Relaxed structures: AlAs0.375Sb0.625/CdSe on ZnTe(110)

Each layer is strained to the substrate's lattice, and an alloy is one quasirandom cell.

Bulk AlAs0.375Sb0.625, strained in its (110) plane (AlAs0.375Sb0.625), relaxed in r2SCAN+rVV10:
{"group": "Pm", "cell": {"a": 8.369, "b": 8.608, "c": 12.174, "beta": 90.0}, "sites": [["Al", "1a", 0.377, 0, 0.2488], ["Al", "1a", 0.3888, 0, 0.7548], ["Al", "1a", 0.8597, 0, 0.7582], ["Al", "1a", 0.8747, 0, 0.2622], ["Al", "1b", 0.3753, 0.5, 0.7445], ["Al", "1b", 0.3876, 0.5, 0.2411], ["Al", "1b", 0.8601, 0.5, 0.2539], ["Al", "1b", 0.8748, 0.5, 0.7484], ["Al", "2c", 0.1266, 0.2352, 0.4912], ["Al", "2c", 0.1392, 0.2495, 0.011], ["Al", "2c", 0.6127, 0.2369, 0.002], ["Al", "2c", 0.6225, 0.2493, 0.4828], ["As", "1a", 0.1299, 0, 0.37], ["As", "1a", 0.6202, 0, 0.8815], ["As", "1a", 0.6211, 0, 0.3708], ["As", "1b", 0.6191, 0.5, 0.3709], ["As", "2c", 0.3805, 0.2462, 0.1311], ["Sb", "1a", 0.1281, 0, 0.8807], ["Sb", "1b", 0.1284, 0.5, 0.3717], ["Sb", "1b", 0.1291, 0.5, 0.8808], ["Sb", "1b", 0.6213, 0.5, 0.8806], ["Sb", "2c", 0.3789, 0.2452, 0.6213], ["Sb", "2c", 0.8704, 0.2453, 0.6212], ["Sb", "2c", 0.8716, 0.246, 0.1301]]}

A superlattice of the two layers (32 Al, 12 As, 32 Cd, 20 Sb and 32 Se atoms), relaxed in r2SCAN:
128
Lattice="8.6083 0 0 0 12.174 0 0 0 34.1246" pbc="T T T"
Al 0.111 6.093 1.02
Al 4.193 6.093 1.02
Al 0.004 0.27 1.139
Al 4.301 0.27 1.139
Sb 6.456 4.669 1.135
Sb 2.152 10.898 1.145
Sb 6.456 10.899 1.085
As 2.152 4.685 1.175
As 0.034 1.768 3.143
As 4.271 1.768 3.143
Sb 0.04 7.739 3.102
Sb 4.264 7.739 3.102
Al 6.456 9.247 3.142
Al 2.152 3.211 3.193
Al 6.456 3.104 3.279
Al 2.152 9.364 3.293
Al 0.112 0.193 5.096
Al 4.192 0.193 5.096
As 2.152 4.695 5.217
As 6.456 4.689 5.206
Al 0.003 6.057 5.166
Al 4.302 6.057 5.166
As 2.152 10.902 5.224
Sb 6.456 10.89 5.209
Al 6.456 3.266 7.219
Al 2.152 9.402 7.219
Sb 0.033 1.755 7.264
Sb 4.271 1.755 7.264
Al 2.152 3.363 7.322
Sb 0.038 7.737 7.252
Sb 4.266 7.737 7.252
Al 6.456 9.286 7.333
As 2.152 4.683 9.446
Al 0.128 6.156 9.4
Al 4.176 6.156 9.4
Al 0.004 0.304 9.502
Al 4.3 0.304 9.502
Sb 6.456 4.705 9.461
Sb 2.152 10.89 9.465
Sb 6.456 10.889 9.471
As 0.034 1.774 11.508
As 4.271 1.774 11.508
Al 2.152 3.207 11.508
Sb 0.045 7.728 11.52
Sb 4.26 7.728 11.52
Al 6.456 9.226 11.542
Al 6.456 3.111 11.628
Al 2.152 9.36 11.654
Al 0.107 0.206 13.443
Al 4.197 0.206 13.443
As 2.152 4.685 13.56
As 6.456 4.681 13.595
Al 0.001 6.05 13.567
Al 4.303 6.05 13.567
As 2.152 10.913 13.595
Sb 6.456 10.907 13.595
Sb 0.015 1.724 15.605
Sb 4.289 1.724 15.605
Al 6.456 3.238 15.608
Al 2.152 3.262 15.606
Sb 0.021 7.754 15.609
Sb 4.283 7.754 15.609
Al 2.152 9.348 15.565
Al 6.456 9.262 15.696
Se 6.456 4.442 17.738
Se 2.152 10.502 17.722
Cd 4.306 12.132 17.711
Cd 8.606 12.132 17.711
Se 2.152 4.439 17.753
Cd 0.008 6.069 17.776
Cd 4.296 6.069 17.776
Se 6.456 10.493 17.8
Cd 2.152 2.845 19.925
Cd 6.456 2.856 19.917
Cd 2.152 8.952 19.929
Se 4.307 1.318 20.003
Se 8.605 1.318 20.003
Cd 6.456 8.946 19.991
Se 0.002 7.422 20.054
Se 4.302 7.422 20.054
Se 2.152 4.348 22.125
Se 6.456 4.357 22.113
Se 2.152 10.461 22.119
Cd 0.004 5.893 22.212
Cd 4.3 5.893 22.212
Se 6.456 10.468 22.16
Cd 0.003 12.007 22.194
Cd 4.301 12.007 22.194
Cd 2.152 2.874 24.329
Cd 6.456 2.868 24.306
Cd 2.152 8.961 24.307
Cd 6.456 8.953 24.333
Se 0.002 1.33 24.373
Se 4.302 1.33 24.373
Se 0.003 7.411 24.373
Se 4.301 7.411 24.373
Se 2.152 4.352 26.534
Se 6.456 4.361 26.498
Se 2.152 10.458 26.499
Se 6.456 10.464 26.511
Cd 0.003 5.902 26.551
Cd 4.301 5.902 26.551
Cd 0.003 12.003 26.56
Cd 4.302 12.003 26.56
Cd 2.152 2.844 28.715
Cd 6.456 2.845 28.665
Se 0 7.42 28.721
Se 4.305 7.42 28.721
Cd 2.152 8.96 28.677
Cd 6.456 8.964 28.684
Se 4.305 1.302 28.764
Se 8.607 1.302 28.764
Se 6.456 4.369 30.824
Se 2.152 4.356 30.891
Cd 0.006 5.891 30.88
Cd 4.298 5.891 30.88
Se 2.152 10.432 30.878
Se 6.456 10.43 30.887
Cd 0.004 11.969 30.959
Cd 4.301 11.969 30.959
Se 0.031 1.421 33.111
Se 4.273 1.421 33.111
Cd 6.456 2.989 33.096
Se 0.031 7.404 33.093
Se 4.274 7.404 33.093
Cd 2.152 3.087 33.237
Cd 6.456 9.037 33.171
Cd 2.152 9.091 33.184
